Relaxed point defects in Zn3TeS2 (Cc)

Each is one defect in a periodic cell, named by the atoms that it adds and removes. Nearby atoms may have rearranged, and its site needn't be the most stable one. Unless it was free, the lattice is the bulk crystal's, which may come from another functional.

One interstitial Zn atom (S16Te8Zn25, charge +2), loosely relaxed in r2SCAN:
49
Lattice="-5.7241 5.9734 6.4965 -5.7241 -5.9734 6.4965 8.0595 5.9734 6.4905" pbc="T T T"
Zn -0.882 2.837 3.244
Zn -1.247 -0.943 3.286
S -2.136 1.035 4.109
S 1.304 3.094 4.122
Zn -1.946 -2.67 6.426
Zn -2.251 0.889 6.44
Zn 1.44 3.174 6.489
Zn -1.918 4.735 6.625
Zn 4.712 4.755 6.637
Zn -5.483 -1.212 6.664
Te 0.179 1.056 7.345
S -3.264 -0.998 7.363
S -3.274 2.916 7.394
S 3.621 2.88 7.367
S 0.23 4.981 7.375
Zn -4.448 4.835 8.085
Zn -3.406 -0.963 9.74
Zn 3.704 2.827 9.732
Zn 0.04 5.01 9.736
Zn 0.24 8.764 9.716
Zn 0.253 1.212 9.936
Zn -3.108 2.76 9.852
Zn 3.704 7.159 9.907
Zn -6.616 1.206 9.957
Zn -3.155 7.254 9.984
S 2.464 9.034 10.507
Te -7.851 -1.015 10.583
Te -0.933 -1.029 10.578
S -4.396 0.992 10.609
S 2.49 1.002 10.57
S -7.862 3.061 10.605
S -0.939 3.081 10.625
Te 2.502 4.953 10.588
S -0.951 6.959 10.61
Te -4.419 4.981 10.677
Zn 2.402 8.993 12.788
Zn 2.313 1.078 12.886
Zn -4.528 0.953 12.965
Zn -0.85 3.156 12.989
Zn -1.12 6.931 12.965
Zn -4.327 4.776 13.403
Te -2.069 1.03 13.832
Te -8.942 1.072 13.838
S -5.556 2.884 13.837
S -2.087 4.972 13.849
S 1.382 10.975 13.818
S 1.343 2.927 13.867
Te 1.338 6.961 13.87
Zn -2.244 5.021 16.214

One interstitial Zn atom (S16Te8Zn25), relaxed in r2SCAN:
49
Lattice="-5.7241 5.9734 6.4965 -5.7241 -5.9734 6.4965 8.0595 5.9734 6.4905" pbc="T T T"
Zn -1.081 -1.014 3.223
Zn -0.85 2.826 3.268
S -2.078 0.976 4.037
S 1.334 3.021 4.156
Zn -2.37 1.056 6.327
Zn -5.559 3.216 6.379
Zn -5.694 -4.992 6.525
Zn 1.433 3.206 6.525
Zn -5.497 -1.166 6.7
Zn -2.062 4.79 6.655
Zn 4.809 4.817 6.79
S -3.399 2.995 7.147
S -3.255 -0.99 7.348
Te 0.264 0.986 7.304
S 7.058 5.006 7.349
S 3.612 2.915 7.393
S 0.141 4.926 7.436
Zn -1.92 0.843 8.904
Zn -3.161 2.64 9.701
Zn 0.257 8.753 9.73
Zn 3.719 2.842 9.76
Zn 0.065 5.008 9.811
Zn -3.513 -0.95 9.856
Zn 3.736 7.19 9.893
Zn -6.72 1.196 9.954
Zn 0.394 1.26 10.044
Zn -3.179 7.115 9.957
S 2.447 9.024 10.533
Te -7.861 -1.05 10.571
S 2.576 0.981 10.642
S -7.875 3.089 10.613
Te -4.325 4.825 10.558
Te 2.543 4.987 10.612
S -0.962 6.963 10.63
Te -0.906 -1.072 10.677
S -4.602 0.936 10.779
S -0.803 3.12 10.779
Zn -7.779 3.166 12.975
Zn -1.109 6.952 12.991
Zn -4.679 0.934 13.081
Zn -0.779 3.191 13.09
Zn -4.276 4.685 13.145
Te -2.14 1.067 13.824
Te -8.962 1.04 13.872
S -5.595 2.925 13.883
S 1.411 2.92 13.908
S -2.087 4.989 13.863
Te 1.35 7.038 13.85
Zn -2.253 4.97 16.207

One interstitial Zn atom (S16Te8Zn25, charge +1, atomic moments summing to 0.6 μB), relaxed in r2SCAN:
49
Lattice="-5.7241 5.9734 6.4965 -5.7241 -5.9734 6.4965 8.0595 5.9734 6.4905" pbc="T T T"
Zn -1.103 -1.008 3.217
Zn -0.888 2.826 3.24
S -2.112 0.979 4.018
S 1.3 2.992 4.164
Zn -2.348 1.039 6.286
Zn -5.524 3.181 6.447
Zn -5.707 -4.995 6.524
Zn 1.429 3.236 6.529
Zn -5.514 -1.158 6.715
Zn -2.05 4.792 6.681
Zn 4.816 4.811 6.813
Te 0.241 1.003 7.306
S -3.321 2.943 7.28
S 7.068 4.991 7.348
S -3.248 -0.97 7.376
S 3.603 2.912 7.383
S 0.161 4.974 7.404
Zn -1.91 0.762 8.879
Zn -3.176 2.754 9.744
Zn 0.275 8.745 9.731
Zn 3.728 2.84 9.758
Zn 0.059 5.012 9.773
Zn -3.543 -1.03 9.86
Zn -3.16 7.132 9.942
Zn 3.693 7.182 9.902
Zn -6.7 1.199 9.962
Zn 0.414 1.255 10.028
Te -7.852 -1.046 10.606
S 2.576 0.981 10.64
S -7.866 3.087 10.627
Te -4.369 4.893 10.592
Te 2.521 4.966 10.625
S -0.951 6.962 10.628
S 2.459 9.032 10.584
Te -0.924 -1.062 10.672
S -4.503 0.968 10.689
S -0.895 3.084 10.673
Zn -4.618 0.965 13.035
Zn -7.76 3.162 12.986
Zn -0.816 3.184 13.036
Zn -1.118 6.951 12.986
Zn -4.275 4.686 13.17
Te -2.121 1.069 13.829
Te -8.971 1.043 13.863
S -5.578 2.918 13.882
S 1.376 2.922 13.875
S -2.086 4.986 13.866
Te 1.342 7.032 13.861
Zn -2.236 4.969 16.219
